Relaxed structures from a DFT study of B substituting for Si at the metastable form of the coincidence interface of tetragonal MoSi2(110) with O-terminated α-quartz SiO2(0001)

They can include metastable forms and reference structures, such as a clean host or a free molecule. Learned potentials proposed many of the starting structures, and made any amorphous part.

A periodic cell (BMo47O84Si128), relaxed in r2SCAN with the first 48 atoms held:
260
Lattice="13.5521 0 0 6.7438 11.755 0 -0.3492 -0.0214 22.9423" pbc="T T T"
Si 16.511 5.204 0.283
Si 14.201 8.97 0.311
Si 11.928 5.315 0.405
Si 16.348 10.415 0.366
Si 7.39 2.471 0.475
Si 7.372 5.053 0.524
Si 7.349 10.39 0.49
Si 11.913 10.464 0.505
Si 9.685 6.475 0.552
Si 2.932 2.704 0.697
Mo 14.153 3.912 0.733
Mo 16.514 7.814 0.707
Mo 9.684 11.626 0.666
Mo 9.665 3.846 0.772
Si 14.214 6.468 0.814
Mo 7.365 7.794 0.77
Mo 11.899 7.837 0.845
Mo 18.674 11.575 0.752
Mo 14.141 11.664 0.805
Si 5.2 1.276 0.875
Si 9.543 1.252 0.949
Mo 5.162 3.832 0.851
Si 5.188 6.374 0.884
Si 9.77 9.127 0.893
Si 18.676 9.068 0.992
Si 13.552 1.611 1.136
Si 11.629 4.915 20.429
Si 16.412 6.561 20.674
Si 6.897 3.696 20.789
Si 12.889 10.057 20.752
Si 10.749 0.169 20.889
Si 2.037 1.526 20.91
O 11.441 3.391 20.943
Si 7.869 8.209 20.998
O 2.691 5.187 21.535
O 13.506 8.804 21.571
O 2.252 0.127 21.681
O 7.321 2.45 21.734
O 11.479 5.898 21.707
O 16.265 7.817 21.652
O 6.627 4.956 21.784
O 17.121 10.687 21.896
O 12.354 11.065 21.929
O 11.217 1.247 22.045
O 7.086 9.258 22.014
O 1.825 2.641 22.101
O 8.364 7.029 22.054
Si 11.406 2.902 22.54
Mo 1.79 1.882 2.922
Si 8.57 3.201 2.946
Si 10.8 4.497 2.895
Si 15.3 4.523 2.934
Si 15.344 7.139 2.949
Si 13.055 8.451 2.94
Si 8.543 11.034 2.919
Si 13.064 11.018 2.931
Si 17.54 11.031 2.921
Si 8.527 0.55 3.04
Si 4.021 0.561 2.973
Mo 6.283 1.886 3.045
Mo 10.826 1.869 3.022
Si 4.04 3.224 2.999
Si 13.041 3.303 2.964
Si 6.294 4.476 2.962
Mo 4.026 5.827 3.049
Mo 8.547 5.821 2.971
Mo 13.064 5.838 2.998
Si 6.303 7.109 3.006
Si 10.81 7.122 2.962
Si 8.505 8.405 2.963
Si 17.525 8.414 3.046
Mo 6.288 9.723 3.044
Mo 10.782 9.739 3.05
Mo 15.32 9.725 3.042
Si 13.062 0.47 3.1
Si 5.181 1.25 5.222
Si 0.657 1.258 5.248
Si 9.707 1.258 5.242
Si 2.881 2.542 5.235
Mo 14.192 3.848 5.238
Mo 9.688 3.858 5.247
Si 7.438 5.16 5.23
Si 9.655 6.445 5.208
Si 5.141 6.451 5.242
Si 14.165 6.461 5.223
Mo 11.927 7.77 5.242
Si 5.156 9.075 5.249
Si 9.664 9.081 5.224
Si 14.199 9.091 5.21
Si 11.916 10.393 5.247
Mo 9.641 11.706 5.237
Si 7.43 2.551 5.263
Si 11.933 2.557 5.258
Mo 5.158 3.851 5.265
Si 2.892 5.149 5.27
Si 11.941 5.171 5.283
Mo 7.411 7.76 5.262
Mo 16.43 7.768 5.289
Si 7.404 10.365 5.263
Si 16.418 10.371 5.257
Mo 14.175 11.691 5.273
Mo 18.688 11.685 5.27
Si 12.982 8.502 7.395
Si 4.021 0.588 7.46
Si 8.563 0.601 7.51
Si 13.036 0.591 7.513
Mo 1.761 1.884 7.489
Mo 6.303 1.907 7.514
Mo 10.801 1.911 7.497
Si 4.03 3.216 7.511
Si 6.291 4.497 7.525
Mo 4.026 5.808 7.512
Mo 8.553 5.804 7.521
Mo 13.075 5.824 7.54
Si 15.385 7.015 7.463
Si 6.288 7.106 7.534
Si 10.794 7.117 7.47
Si 8.53 8.412 7.512
Si 17.58 8.431 7.514
Mo 6.269 9.707 7.482
Mo 10.778 9.736 7.477
Si 8.504 11.031 7.511
Si 13.037 11.065 7.535
Si 17.565 11.052 7.524
Si 8.585 3.216 7.554
Si 13.04 3.205 7.592
Si 10.827 4.487 7.602
Si 15.291 4.482 7.621
Mo 15.262 9.725 7.563
B 14.215 7.785 8.918
Mo 7.346 -0.003 9.748
Si 0.595 1.21 9.712
Si 5.092 1.272 9.67
Si 2.901 2.453 9.697
Mo 5.112 3.871 9.668
Si 9.729 6.467 9.735
Mo 7.447 7.73 9.73
Mo 12.007 7.836 9.66
Mo 16.437 7.877 9.707
Si 16.384 10.505 9.731
Mo 9.59 11.653 9.676
Mo 18.692 11.7 9.673
Si 9.795 1.305 9.784
Si 7.356 2.603 9.785
Mo 14.235 3.695 9.841
Mo 9.727 3.889 9.842
Si 7.454 5.138 9.762
Si 12.107 5.157 9.85
Si 16.454 5.32 9.835
Si 5.11 6.466 9.785
Si 9.723 9.042 9.757
Si 5.179 9.108 9.776
Si 7.343 10.319 9.753
Si 11.855 10.403 9.779
Mo 14.185 9.218 10.582
Mo 12.029 2.498 10.78
Si 15.61 3.953 11.856
Si 16.629 8.65 11.942
Si 8.888 11.3 11.927
Si 6.682 0.553 11.958
O 9.871 3.743 11.965
Si 7.506 6.782 11.959
Si 12.364 7.606 12.01
O 3.521 3.261 12.328
O 5.331 1.267 12.548
O 12.452 1.909 12.587
O 15.434 9.601 12.667
O 7.527 11.721 12.734
O 8.537 5.878 12.84
O 6.107 6.725 12.845
O 13.567 6.881 12.829
O 9.539 10.131 12.832
O 17.897 8.796 12.963
O 11.264 8.036 13.136
O 15.223 4.796 13.196
O 7.564 0.22 13.289
Si 9.28 4.468 13.266
Si 4.424 2.362 13.353
Si 13.311 0.939 13.559
Si 5.383 7.832 13.779
Si 10.373 9.192 13.831
Si 14.292 5.916 13.904
Si 15.097 10.687 13.88
O 5.466 3.304 14.142
O 8.142 3.579 14.077
O 3.389 1.56 14.309
O 10.491 4.833 14.294
O 12.282 0.039 14.44
O 6.573 8.734 14.406
O 14.284 1.764 14.572
O 11.393 10.177 14.605
O 16.446 11.19 14.572
O 9.273 8.448 14.74
O 13.14 5.192 14.758
O 15.308 6.843 14.766
O 4.465 7.086 14.87
O 14.074 9.948 14.879
Si 6.823 3.482 15.026
Si 2.151 1.76 15.354
Si 11.654 5.031 15.392
Si 7.823 8.608 15.439
Si 17.759 11.622 15.427
Si 12.644 10.131 15.63
Si 16.632 6.961 15.7
O 6.629 4.859 15.848
O 2.316 3.2 16.041
O 6.907 2.225 16.059
O 10.726 1.257 16.206
O 11.336 6.387 16.227
O 11.734 3.727 16.348
O 7.601 7.298 16.321
O 7.847 9.947 16.316
O 12.633 11.529 16.421
O 2.235 0.572 16.45
O 18.036 10.43 16.493
O 3.239 5.63 16.576
O 16.453 8.288 16.605
O 12.45 8.839 16.555
Si 7.18 5.889 16.959
Si 6.47 1.099 17.144
Si 11.176 2.468 17.191
Si 2.57 4.3 17.188
Si 11.875 7.505 17.261
Si 8.417 11.072 17.308
Si 17.254 9.398 17.479
O 8.515 5.244 17.595
O 14.687 4.704 17.809
O 7.813 0.658 17.945
O 9.882 2.986 18.023
O 6.001 6.203 18.02
O 5.288 1.642 18.114
O 13.137 6.904 18.06
O 12.345 1.916 18.177
O 10.624 7.98 18.183
O 9.607 10.457 18.226
O 7.158 11.543 18.193
O 3.609 3.711 18.259
O 16.156 10.248 18.324
O 4.811 8.627 18.382
Si 9.252 4.325 18.692
Si 14.065 5.82 18.808
Si 15.232 11.399 19.009
Si 13.138 0.837 19.092
Si 4.441 2.621 19.101
Si 5.451 7.297 19.084
Si 10.241 9.252 19.116
O 10.471 5.192 19.327
O 15.286 6.597 19.505
O 8.131 3.942 19.781
O 13.115 5.033 19.835
O 11.611 9.714 19.825
O 14.033 10.73 19.843
O 18.791 11.725 19.945
O 9.462 0.515 19.985
O 0.666 1.581 20.04
O 3.354 1.817 19.998
O 5.516 3.392 20.016
O 4.327 6.582 19.973
O 6.754 7.717 19.959
O 9.137 8.807 20.221

A periodic cell (BMo47O84Si128), relaxed in r2SCAN with the first 48 atoms held:
260
Lattice="13.5521 0 0 6.7438 11.755 0 -0.3492 -0.0214 22.9423" pbc="T T T"
Si 16.511 5.204 0.283
Si 14.201 8.97 0.311
Si 11.928 5.315 0.405
Si 16.348 10.415 0.366
Si 7.39 2.471 0.475
Si 7.372 5.053 0.524
Si 7.349 10.39 0.49
Si 11.913 10.464 0.505
Si 9.685 6.475 0.552
Si 2.932 2.704 0.697
Mo 14.153 3.912 0.733
Mo 16.514 7.814 0.707
Mo 9.684 11.626 0.666
Mo 9.665 3.846 0.772
Si 14.214 6.468 0.814
Mo 7.365 7.794 0.77
Mo 11.899 7.837 0.845
Mo 18.674 11.575 0.752
Mo 14.141 11.664 0.805
Si 5.2 1.276 0.875
Si 9.543 1.252 0.949
Mo 5.162 3.832 0.851
Si 5.188 6.374 0.884
Si 9.77 9.127 0.893
Si 18.676 9.068 0.992
Si 13.552 1.611 1.136
Si 11.629 4.915 20.429
Si 16.412 6.561 20.674
Si 6.897 3.696 20.789
Si 12.889 10.057 20.752
Si 10.749 0.169 20.889
Si 2.037 1.526 20.91
O 11.441 3.391 20.943
Si 7.869 8.209 20.998
O 2.691 5.187 21.535
O 13.506 8.804 21.571
O 2.252 0.127 21.681
O 7.321 2.45 21.734
O 11.479 5.898 21.707
O 16.265 7.817 21.652
O 6.627 4.956 21.784
O 17.121 10.687 21.896
O 12.354 11.065 21.929
O 11.217 1.247 22.045
O 7.086 9.258 22.014
O 1.825 2.641 22.101
O 8.364 7.029 22.054
Si 11.406 2.902 22.54
Mo 1.793 1.879 2.917
Si 8.57 3.2 2.946
Si 10.799 4.497 2.891
Si 15.303 4.524 2.93
Si 8.544 11.031 2.922
Si 13.063 11.014 2.937
Si 17.54 11.027 2.922
Si 8.526 0.546 3.042
Si 4.023 0.557 2.976
Mo 6.283 1.885 3.046
Mo 10.826 1.866 3.024
Si 4.043 3.223 2.997
Si 13.041 3.301 2.96
Si 6.297 4.476 2.961
Mo 4.029 5.826 3.044
Mo 8.551 5.821 2.976
Mo 13.067 5.836 2.996
Si 6.306 7.109 3.008
Si 10.817 7.126 2.981
Si 15.344 7.141 2.953
Si 8.508 8.404 2.967
Si 13.053 8.448 2.952
Mo 6.288 9.722 3.047
Si 13.062 0.467 3.1
Si 17.524 8.415 3.051
Mo 10.781 9.739 3.054
Mo 15.317 9.723 3.05
Si 5.183 1.24 5.222
Si 0.662 1.254 5.247
Si 9.708 1.254 5.243
Si 2.886 2.541 5.224
Mo 14.195 3.842 5.229
Si 7.441 5.161 5.23
Si 9.661 6.448 5.224
Si 5.142 6.455 5.24
Si 14.166 6.465 5.226
Si 9.674 9.075 5.237
Si 14.188 9.085 5.245
Mo 9.643 11.704 5.241
Si 7.43 2.547 5.262
Si 11.932 2.553 5.255
Mo 5.161 3.852 5.263
Mo 9.687 3.853 5.251
Si 2.892 5.163 5.257
Si 11.936 5.164 5.252
Mo 7.413 7.759 5.267
Mo 11.929 7.764 5.266
Mo 16.436 7.769 5.288
Si 5.155 9.075 5.257
Si 7.407 10.361 5.268
Si 11.924 10.371 5.268
Si 16.416 10.373 5.255
Mo 14.175 11.688 5.28
Mo 18.691 11.685 5.277
Si 4.026 0.577 7.461
Si 8.559 0.607 7.507
Si 13.043 0.589 7.516
Mo 1.764 1.899 7.491
Mo 6.305 1.894 7.513
Mo 10.804 1.91 7.507
Si 4.043 3.212 7.493
Si 6.288 4.5 7.515
Si 15.318 4.495 7.543
Mo 4.02 5.82 7.503
Mo 8.561 5.8 7.534
Mo 13.067 5.793 7.524
Si 6.291 7.107 7.529
Si 10.825 7.117 7.505
Si 15.306 7.133 7.498
Si 8.537 8.405 7.519
Si 17.567 8.424 7.531
Mo 6.273 9.703 7.493
Mo 10.781 9.726 7.496
Si 8.515 11.025 7.511
Si 13.037 11.034 7.54
Si 17.57 11.048 7.533
Si 8.582 3.211 7.553
Si 13.053 3.195 7.568
Si 10.816 4.481 7.593
Si 13.073 8.433 7.604
Mo 15.284 9.733 7.57
Mo 5.143 3.854 9.642
Si 0.603 1.25 9.711
Si 5.095 1.26 9.675
Si 2.919 2.468 9.691
Si 14.207 6.476 9.741
Mo 7.437 7.721 9.737
Si 16.381 10.477 9.733
Mo 9.579 11.67 9.678
Mo 18.7 11.727 9.683
Si 9.784 1.29 9.787
Si 7.361 2.575 9.782
Mo 14.285 3.821 9.818
Si 7.461 5.122 9.766
Si 12.037 5.1 9.837
Si 2.965 5.224 9.782
Si 5.115 6.448 9.771
Si 9.72 6.458 9.754
Mo 12.023 7.801 9.778
Mo 16.403 7.847 9.753
Si 9.707 9.044 9.766
Si 5.195 9.121 9.789
Si 7.344 10.323 9.759
Si 11.842 10.382 9.796
Mo 14.095 11.711 9.759
Mo 9.717 3.857 9.854
Mo 14.159 9.112 10.485
Mo 11.998 2.448 10.801
Si 15.471 3.922 11.938
Si 8.901 11.305 11.927
Si 6.663 0.568 11.963
O 9.845 3.729 11.982
Si 7.476 6.777 11.962
Si 16.644 8.697 11.965
B 12.368 7.668 12.156
O 5.307 1.306 12.53
O 3.336 3.206 12.453
O 12.471 1.912 12.608
O 15.45 9.614 12.701
O 7.54 11.706 12.745
O 8.496 5.863 12.843
O 6.074 6.729 12.844
O 13.463 7.097 12.794
O 9.578 10.142 12.816
O 17.947 8.872 12.937
O 11.307 8.033 12.959
O 15.134 4.981 13.118
O 7.508 0.203 13.308
Si 9.236 4.455 13.275
Si 4.374 2.344 13.385
Si 13.331 0.927 13.568
Si 10.439 9.15 13.741
Si 14.19 6.09 13.841
Si 5.385 7.867 13.769
Si 15.103 10.706 13.897
O 5.407 3.324 14.141
O 8.086 3.56 14.06
O 10.421 4.818 14.33
O 3.425 1.483 14.378
O 6.612 8.722 14.393
O 12.308 0.034 14.456
O 11.477 10.108 14.53
O 16.456 11.257 14.545
O 14.313 1.766 14.562
O 13.063 5.298 14.672
O 15.241 6.952 14.735
O 9.331 8.409 14.657
O 4.413 7.157 14.838
O 14.134 9.966 14.947
Si 6.775 3.479 15.019
Si 2.161 1.741 15.379
Si 11.62 5.054 15.379
Si 7.893 8.581 15.39
Si 17.766 11.643 15.423
Si 12.666 10.115 15.627
Si 16.578 7.008 15.665
O 6.609 4.854 15.851
O 6.859 2.212 16.039
O 2.328 3.196 16.032
O 10.749 1.284 16.194
O 11.299 6.391 16.242
O 11.778 3.747 16.328
O 7.667 7.268 16.27
O 7.932 9.912 16.283
O 12.594 11.516 16.417
O 2.206 0.58 16.498
O 3.186 5.647 16.497
O 18.013 10.438 16.48
O 16.427 8.3 16.622
O 12.447 8.831 16.556
Si 7.187 5.893 16.942
Si 6.435 1.09 17.135
Si 11.209 2.49 17.177
Si 2.567 4.317 17.161
Si 11.864 7.503 17.267
Si 8.412 11.046 17.315
Si 17.238 9.413 17.479
O 8.5 5.23 17.6
O 14.688 4.706 17.801
O 7.783 0.666 17.943
O 9.915 3.005 18.012
O 6.004 6.255 17.984
O 5.256 1.644 18.103
O 13.127 6.895 18.058
O 12.374 1.915 18.158
O 3.623 3.752 18.235
O 10.617 7.985 18.189
O 7.124 11.487 18.179
O 16.145 10.271 18.32
O 9.6 10.462 18.252
O 4.798 8.652 18.387
Si 9.256 4.324 18.694
Si 14.063 5.816 18.805
Si 15.22 11.417 19.009
Si 13.14 0.817 19.075
Si 4.431 2.645 19.087
Si 5.446 7.319 19.075
Si 10.241 9.252 19.126
O 10.468 5.201 19.332
O 15.282 6.593 19.507
O 8.142 3.93 19.788
O 13.115 5.025 19.832
O 11.613 9.713 19.826
O 14.029 10.738 19.847
O 18.782 11.727 19.936
O 9.458 0.524 19.989
O 0.676 1.55 20.022
O 3.343 1.851 19.992
O 5.523 3.4 19.999
O 4.324 6.589 19.958
O 6.751 7.726 19.956
O 9.143 8.803 20.232

A periodic cell (BMo47O84Si128), relaxed in r2SCAN with the first 48 atoms held:
260
Lattice="13.5521 0 0 6.7438 11.755 0 -0.3492 -0.0214 22.9423" pbc="T T T"
Si 16.511 5.204 0.283
Si 14.201 8.97 0.311
Si 11.928 5.315 0.405
Si 16.348 10.415 0.366
Si 7.39 2.471 0.475
Si 7.372 5.053 0.524
Si 7.349 10.39 0.49
Si 11.913 10.464 0.505
Si 9.685 6.475 0.552
Si 2.932 2.704 0.697
Mo 14.153 3.912 0.733
Mo 16.514 7.814 0.707
Mo 9.684 11.626 0.666
Mo 9.665 3.846 0.772
Si 14.214 6.468 0.814
Mo 7.365 7.794 0.77
Mo 11.899 7.837 0.845
Mo 18.674 11.575 0.752
Mo 14.141 11.664 0.805
Si 5.2 1.276 0.875
Si 9.543 1.252 0.949
Mo 5.162 3.832 0.851
Si 5.188 6.374 0.884
Si 9.77 9.127 0.893
Si 18.676 9.068 0.992
Si 13.552 1.611 1.136
Si 11.629 4.915 20.429
Si 16.412 6.561 20.674
Si 6.897 3.696 20.789
Si 12.889 10.057 20.752
Si 10.749 0.169 20.889
Si 2.037 1.526 20.91
O 11.441 3.391 20.943
Si 7.869 8.209 20.998
O 2.691 5.187 21.535
O 13.506 8.804 21.571
O 2.252 0.127 21.681
O 7.321 2.45 21.734
O 11.479 5.898 21.707
O 16.265 7.817 21.652
O 6.627 4.956 21.784
O 17.121 10.687 21.896
O 12.354 11.065 21.929
O 11.217 1.247 22.045
O 7.086 9.258 22.014
O 1.825 2.641 22.101
O 8.364 7.029 22.054
Si 11.406 2.902 22.54
Mo 1.795 1.878 2.921
Si 8.571 3.198 2.942
Si 10.8 4.494 2.885
Si 15.309 4.524 2.912
Si 15.349 7.141 2.945
Si 13.057 8.449 2.942
Si 8.549 11.03 2.921
Si 13.066 11.014 2.931
Si 17.544 11.025 2.912
Si 8.529 0.547 3.039
Si 4.024 0.557 2.977
Mo 6.286 1.882 3.047
Mo 10.83 1.863 3.022
Si 4.043 3.218 3.002
Si 13.044 3.301 2.952
Si 6.296 4.471 2.961
Mo 4.031 5.824 3.044
Mo 8.552 5.817 2.974
Mo 13.07 5.834 2.993
Si 6.308 7.107 3.006
Si 10.816 7.125 2.97
Si 8.51 8.402 2.963
Si 17.53 8.413 3.047
Mo 6.291 9.722 3.048
Mo 15.323 9.724 3.045
Si 13.068 0.464 3.096
Mo 10.783 9.74 3.052
Si 5.186 1.239 5.223
Si 0.674 1.254 5.238
Si 9.721 1.252 5.239
Si 11.931 2.543 5.238
Mo 14.196 3.842 5.22
Si 2.899 5.157 5.249
Si 7.44 5.154 5.227
Si 11.929 5.173 5.224
Si 5.145 6.448 5.237
Si 9.655 6.444 5.212
Si 14.175 6.468 5.208
Mo 11.934 7.764 5.246
Si 9.682 9.072 5.231
Si 14.2 9.088 5.223
Si 16.43 10.373 5.238
Mo 9.649 11.702 5.249
Si 2.882 2.537 5.258
Si 7.433 2.547 5.261
Mo 5.16 3.845 5.266
Mo 9.693 3.845 5.251
Mo 7.417 7.754 5.265
Mo 16.443 7.77 5.284
Si 5.166 9.071 5.253
Si 7.425 10.35 5.265
Si 11.93 10.374 5.258
Mo 14.19 11.688 5.278
Mo 18.703 11.689 5.279
Si 13.052 3.305 7.428
Si 13.126 0.461 7.469
Si 4.021 0.576 7.475
Si 8.579 0.616 7.497
Mo 1.738 1.895 7.508
Mo 6.319 1.893 7.51
Mo 10.848 1.931 7.546
Si 4.032 3.192 7.521
Si 6.282 4.488 7.52
Si 15.331 4.51 7.532
Mo 4.022 5.809 7.499
Mo 8.554 5.789 7.526
Mo 13.062 5.809 7.497
Si 6.291 7.09 7.525
Si 10.812 7.112 7.468
Si 15.313 7.137 7.488
Si 8.545 8.399 7.519
Si 13.092 8.445 7.517
Si 17.586 8.414 7.523
Mo 6.289 9.686 7.49
Mo 10.804 9.701 7.481
Si 13.051 11.038 7.527
Si 17.587 11.04 7.522
Si 8.594 3.201 7.557
Si 10.8 4.5 7.583
Mo 15.299 9.738 7.568
Si 8.546 11.024 7.554
B 13.144 1.897 8.944
Mo 18.722 11.744 9.65
Si 5.1 1.251 9.658
Si 2.842 2.351 9.733
Mo 5.117 3.832 9.66
Si 14.225 6.448 9.704
Si 9.696 6.462 9.721
Mo 7.43 7.719 9.728
Mo 12.016 7.774 9.703
Mo 16.417 7.838 9.731
Si 16.428 10.49 9.717
Mo 9.67 11.58 9.691
Mo 14.12 11.717 9.739
Si 9.778 1.288 9.8
Si 7.348 2.583 9.782
Mo 14.271 3.842 9.763
Si 7.432 5.125 9.766
Si 12.033 5.096 9.816
Si 2.952 5.215 9.783
Si 5.106 6.434 9.768
Si 9.704 9.026 9.778
Si 5.213 9.12 9.796
Si 7.378 10.318 9.776
Si 11.861 10.377 9.76
Mo 9.7 3.885 9.863
Mo 14.193 9.135 10.391
Mo 11.973 2.45 10.748
Si 6.673 0.561 11.942
Si 15.515 3.854 11.871
Si 8.804 11.274 11.908
O 9.732 3.777 11.973
Si 7.469 6.801 11.964
Si 12.284 7.58 12.046
Si 16.622 8.678 11.957
O 3.446 3.221 12.352
O 5.317 1.267 12.537
O 12.457 1.929 12.549
O 15.434 9.605 12.679
O 7.475 11.724 12.741
O 6.059 6.74 12.83
O 8.494 5.934 12.889
O 13.496 6.887 12.873
O 9.449 10.124 12.852
O 17.904 8.846 12.955
O 15.15 4.781 13.165
O 11.223 8.075 13.167
O 7.547 0.224 13.275
Si 9.207 4.502 13.292
Si 4.386 2.334 13.353
Si 13.281 0.954 13.554
Si 5.361 7.855 13.774
Si 14.247 5.898 13.912
Si 10.322 9.231 13.853
Si 15.072 10.69 13.875
O 5.413 3.291 14.145
O 8.084 3.61 14.109
O 3.369 1.519 14.317
O 10.453 4.834 14.293
O 12.234 0.077 14.433
O 6.566 8.734 14.403
O 14.26 1.78 14.562
O 11.356 10.227 14.596
O 16.406 11.201 14.59
O 13.103 5.167 14.769
O 15.28 6.815 14.763
O 9.264 8.475 14.798
O 4.428 7.113 14.852
O 14.033 9.95 14.857
Si 6.763 3.465 15.041
Si 2.126 1.734 15.352
Si 11.614 5.007 15.398
Si 17.728 11.614 15.434
Si 7.795 8.59 15.459
Si 12.609 10.127 15.619
Si 16.607 6.948 15.692
O 6.553 4.815 15.9
O 6.871 2.184 16.04
O 2.308 3.163 16.059
O 10.694 1.224 16.252
O 11.698 3.692 16.334
O 11.304 6.35 16.253
O 7.57 7.246 16.285
O 2.19 0.525 16.424
O 7.782 9.897 16.38
O 3.238 5.603 16.544
O 12.403 8.806 16.498
O 18.021 10.395 16.465
O 12.615 11.493 16.461
O 16.422 8.262 16.617
Si 7.154 5.859 16.968
Si 6.452 1.079 17.152
Si 11.158 2.448 17.208
Si 2.565 4.287 17.182
Si 11.859 7.488 17.255
Si 8.393 11.045 17.321
Si 17.237 9.38 17.469
O 8.504 5.223 17.585
O 14.685 4.71 17.798
O 7.803 0.662 17.95
O 9.876 2.976 18.047
O 5.998 6.198 18.041
O 13.142 6.913 18.042
O 5.274 1.638 18.117
O 12.345 1.916 18.183
O 10.625 7.972 18.192
O 9.605 10.447 18.22
O 7.157 11.541 18.219
O 3.605 3.717 18.263
O 16.15 10.249 18.309
O 4.798 8.619 18.375
Si 9.249 4.324 18.695
Si 14.065 5.826 18.799
Si 15.23 11.398 19.005
Si 13.136 0.841 19.104
Si 4.437 2.624 19.102
Si 5.447 7.301 19.091
Si 10.242 9.248 19.118
O 10.468 5.193 19.327
O 15.288 6.595 19.501
O 8.13 3.95 19.788
O 13.111 5.041 19.824
O 11.612 9.717 19.822
O 14.035 10.727 19.843
O 9.465 0.511 19.98
O 0.663 1.591 20.047
O 3.352 1.818 19.998
O 5.518 3.392 20.013
O 4.329 6.584 19.982
O 6.752 7.73 19.956
O 18.792 11.724 19.951
O 9.139 8.806 20.224
